Relaxed surfaces of CdGeIn2As4 (P-42m)

Miller indices refer to the conventional cell with roughly a = 6.0 Å, c = 5.9 Å. A slab's termination, or an adsorbate's site, needn't be the most stable one. Unless it was free, the lattice is the bulk crystal's, which may come from another functional.

A (110) slab (12 As, 3 Cd, 3 Ge and 6 In atoms), relaxed in r2SCAN+rVV10 with the first 8 atoms held:
24
Lattice="5.8861 0 0 0 8.4997 0 0 0 25.0865" pbc="T T F"
As 1.388 4.25 11.44
In 2.943 2.125 11.522
In 2.943 6.375 11.522
As 1.388 0 11.604
Ge 0 0 13.647
As 4.498 2.043 13.647
Cd 0 4.25 13.647
As 4.498 6.457 13.647
As 1.457 0 6.853
As 1.041 4.25 7.215
In 2.564 2.155 7.722
In 2.564 6.344 7.722
Cd 0.203 0 9.199
As 4.547 2.168 9.412
Ge 5.853 4.25 9.411
As 4.547 6.332 9.412
As 1.362 0 15.709
In 2.989 2.071 15.834
As 1.483 4.25 15.807
In 2.989 6.429 15.834
Ge 5.509 4.25 17.313
Cd 5.392 0 17.545
As 4.327 2.338 18.133
As 4.327 6.161 18.133

A (101) slab (12 As, 3 Cd, 3 Ge and 6 In atoms), relaxed in r2SCAN+rVV10 with the first 8 atoms held:
24
Lattice="6.0102 0 0 0 8.4124 0 0 0 25.0118" pbc="T T F"
Ge 3.005 1.971 11.414
As 1.56 3.975 11.395
In 3.005 6.178 11.414
As 1.56 8.38 11.433
As 4.45 1.911 13.417
In 0 4.031 13.517
Cd 0 8.237 13.517
As 4.45 6.15 13.617
As 1.526 4.322 6.828
As 1.418 8.159 6.955
In 2.594 2.037 7.641
Ge 2.675 6.224 7.709
Cd 0.161 4.082 9.163
As 4.522 6.157 9.226
In 0.011 8.337 9.283
As 4.478 2.057 9.415
As 1.561 4.086 15.646
Ge 2.989 6.087 15.634
As 1.616 8.13 15.572
In 3.107 1.923 15.752
In 5.601 8.148 17.209
Cd 5.59 4.075 17.325
As 4.061 6.126 17.79
As 4.425 1.875 17.999

A (100) slab (24 As, 6 Cd, 6 Ge and 12 In atoms), relaxed in r2SCAN+rVV10:
48
Lattice="5.8861 0 0 0 12.0204 0 0 0 32.4106" pbc="T T F"
In 1.591 2.756 7.308
Cd 5.786 0.008 8.335
As 1.54 10.131 8.543
As 5.149 6.941 8.65
As 4.231 1.987 8.711
As 0.84 5.016 8.918
In 2.861 11.972 10.04
In 3.05 6.074 10.131
Ge 0.174 8.828 10.167
Ge 5.688 3.19 10.367
As 4.555 10.418 11.469
As 1.336 1.601 11.562
As 1.601 7.597 11.721
As 4.292 4.504 11.84
Cd 0.049 6.057 13.135
Cd 5.856 12.007 13.119
In 3.069 9.138 13.231
In 2.812 2.927 13.298
As 4.568 7.609 14.748
As 1.408 10.514 14.74
As 4.478 1.526 14.763
As 1.317 4.463 14.786
In 2.963 6.029 16.149
Ge 5.821 3.021 16.218
Ge 0.065 9.031 16.193
In 2.924 0.019 16.262
As 1.408 7.536 17.648
As 4.569 10.473 17.625
As 1.318 1.598 17.663
As 4.478 4.504 17.67
In 3.074 8.937 19.112
In 2.817 3.128 19.179
Cd 5.837 0.047 19.275
Cd 0.03 5.997 19.291
As 1.594 10.514 20.571
As 4.285 1.587 20.689
As 4.55 7.612 20.848
As 1.332 4.408 20.941
Ge 0.198 9.2 22.044
Ge 5.712 2.817 22.243
In 2.836 0.064 22.28
In 3.025 5.962 22.371
As 5.046 11.026 23.493
As 1.655 7.997 23.7
As 0.737 0.931 23.761
As 4.346 4.121 23.868
Cd 0.1 6.018 24.075
In 4.296 8.766 25.103

A (210) slab (16 As, 4 Cd, 4 Ge and 8 In atoms), relaxed in r2SCAN+rVV10 with the first 14 atoms held:
32
Lattice="5.8861 0 0 0 13.4392 0 0 0 26.4753" pbc="T T F"
In 2.943 5.376 11.222
Ge 0 12.095 11.222
As 4.498 0.594 11.868
As 1.388 7.366 11.971
Cd 0 2.688 12.566
In 2.943 9.407 12.566
As 1.388 11.449 13.16
As 4.498 4.781 13.264
In 2.943 0 13.91
Ge 0 6.72 13.91
As 4.498 8.658 14.556
As 1.388 1.99 14.659
In 2.943 4.032 15.254
Cd 0 10.751 15.254
As 4.163 2.428 7.82
Cd 5.764 0.534 8.258
As 4.289 6.041 9.007
Ge 5.388 3.957 9.181
As 1.493 12.343 9.273
In 2.838 1.127 9.843
Cd 5.409 8.06 10.262
As 4.288 10.385 10.438
As 1.429 3.335 10.479
As 1.101 5.904 15.987
As 4.458 12.861 15.993
In 2.52 8.1 16.145
Ge 5.801 1.412 16.524
As 4.755 3.548 17.27
As 1.245 9.866 17.531
In 2.423 12.096 17.456
In 2.903 2.061 18.112
As 0.94 0.577 18.638
